Relaxed surfaces of Sn2PAs3 (Pbam)

Miller indices refer to the conventional cell with roughly a = 10.9 Å, b = 16.2 Å, c = 3.9 Å. A slab's termination, or an adsorbate's site, needn't be the most stable one. Unless it was free, the lattice is the bulk crystal's, which may come from another functional.

A (010) slab (12 As, 4 P and 8 Sn atoms), relaxed in r2SCAN:
24
Lattice="3.8781 0 0 0 11.0658 0 0 0 28.2559" pbc="T T F"
As 0 8.281 7.195
P 1.939 0.868 7.96
As 1.939 7.05 8.25
Sn 0 10.477 8.681
As 0 4.202 9.437
Sn 1.939 2.505 9.896
Sn 1.939 8.074 10.754
As 0 9.763 11.223
Sn 0 4.906 11.972
As 1.939 1.477 12.397
P 1.939 6.387 12.656
As 0 2.709 13.461
As 0 8.357 14.795
P 1.939 4.679 15.6
As 1.939 9.589 15.859
Sn 0 6.16 16.284
As 0 1.303 17.033
Sn 1.939 2.992 17.502
Sn 1.939 8.561 18.36
As 0 6.863 18.819
Sn 0 0.589 19.575
As 1.939 4.016 20.005
P 1.939 10.198 20.296
As 0 2.785 21.061
